Relaxed surfaces of AgHg2GaS4 (I-42m)

Miller indices refer to the conventional cell with roughly a = 5.8 Å, c = 11.3 Å. A slab's termination, or an adsorbate's site, needn't be the most stable one. Unless it was free, the lattice is the bulk crystal's, which may come from another functional.

A (001) slab (3 Ag, 3 Ga, 6 Hg and 12 S atoms), relaxed in r2SCAN:
24
Lattice="5.8393 0 0 0 5.8393 0 0 0 31.0995" pbc="T T F"
Hg 0 2.92 8.396
S 1.806 1.459 8.599
S 4.033 4.381 8.599
Ag 0 0 9.822
Ga 2.92 2.92 9.996
S 4.304 1.583 11.255
S 1.535 4.256 11.255
Hg 2.92 0 12.709
Hg 0 2.92 12.825
S 1.362 1.331 14.276
S 4.477 4.509 14.276
Ga 0 0 15.55
Ag 2.92 2.92 15.55
S 4.477 1.331 16.823
S 1.362 4.509 16.823
Hg 0 2.92 18.274
Hg 2.92 0 18.391
S 1.535 1.583 19.845
S 4.304 4.256 19.845
Ga 2.92 2.92 21.103
Ag 0 0 21.278
S 4.033 1.459 22.5
S 1.806 4.381 22.5
Hg 0 2.92 22.704

A (001) slab (3 Ag, 3 Ga, 6 Hg and 12 S atoms), relaxed in r2SCAN with the first 12 atoms held:
24
Lattice="5.8393 0 0 0 5.8393 0 0 0 29.8263" pbc="T T F"
S 1.574 1.574 11.493
S 4.265 4.265 11.493
Ag 0 0 12.767
Ga 2.92 2.92 12.767
S 4.265 1.574 14.04
S 1.574 4.265 14.04
Hg 2.92 0 15.55
Hg 0 2.92 15.55
S 1.345 1.345 17.06
S 4.494 4.494 17.06
Ga 0 0 18.333
Ag 2.92 2.92 18.333
Ga 0 0 6.667
Ag 2.92 2.92 8.104
S 4.573 1.266 8.43
S 1.266 4.573 8.43
Hg 2.92 0 9.971
Hg 0 2.92 9.971
S 4.51 1.329 19.604
S 1.329 4.51 19.604
Hg 2.92 0 21.139
Hg 0 2.92 21.139
S 2.182 2.182 22.474
S 3.657 3.657 22.474

A (101) slab (6 Ag, 6 Ga, 12 Hg and 24 S atoms), relaxed in r2SCAN:
48
Lattice="5.8393 0 0 0 12.5715 0 0 0 29.9135" pbc="T T F"
S 4.761 4.419 7.828
S 1.796 10.494 7.867
Ag 5.827 11.981 8.184
Hg 2.961 3.512 8.97
S 3.98 0.556 9.119
S 1.397 6.644 9.085
Hg 0.281 8.885 9.068
Ga 5.778 5.008 9.733
Ga 2.898 11.215 9.726
S 1.189 3.175 10.498
S 4.189 9.451 10.494
Hg 5.725 0.875 10.923
Hg 2.82 7.274 11.055
S 4.497 5.455 11.591
S 1.567 11.674 11.567
Ag 2.927 3.558 12.369
Ag 5.82 9.847 12.449
S 4.531 1.708 13.104
S 1.578 8.003 13.197
Hg 2.912 12.401 13.642
Hg 0.007 6.051 13.691
S 1.34 3.965 14.35
S 4.225 10.292 14.387
Ga 5.837 2.203 14.928
Ga 2.917 8.518 14.986
S 1.306 0.428 15.526
S 4.26 6.755 15.564
Hg 2.927 4.67 16.222
Hg 5.832 10.89 16.271
S 4.497 2.717 16.716
S 1.612 9.012 16.809
Ag 2.901 0.873 17.464
Ag 0.007 7.163 17.544
S 1.578 5.265 18.323
S 4.487 11.618 18.347
Hg 5.739 3.446 18.858
Hg 2.806 9.845 18.991
S 1.269 1.27 19.419
S 4.108 7.545 19.416
Ga 2.858 5.713 20.18
Ga 5.818 12.077 20.187
Hg 3.2 1.836 20.845
S 4.316 4.077 20.828
S 1.06 10.164 20.794
Hg 0.042 7.209 20.943
Ag 2.907 11.311 21.729
S 4.715 0.226 22.046
S 1.841 6.301 22.085
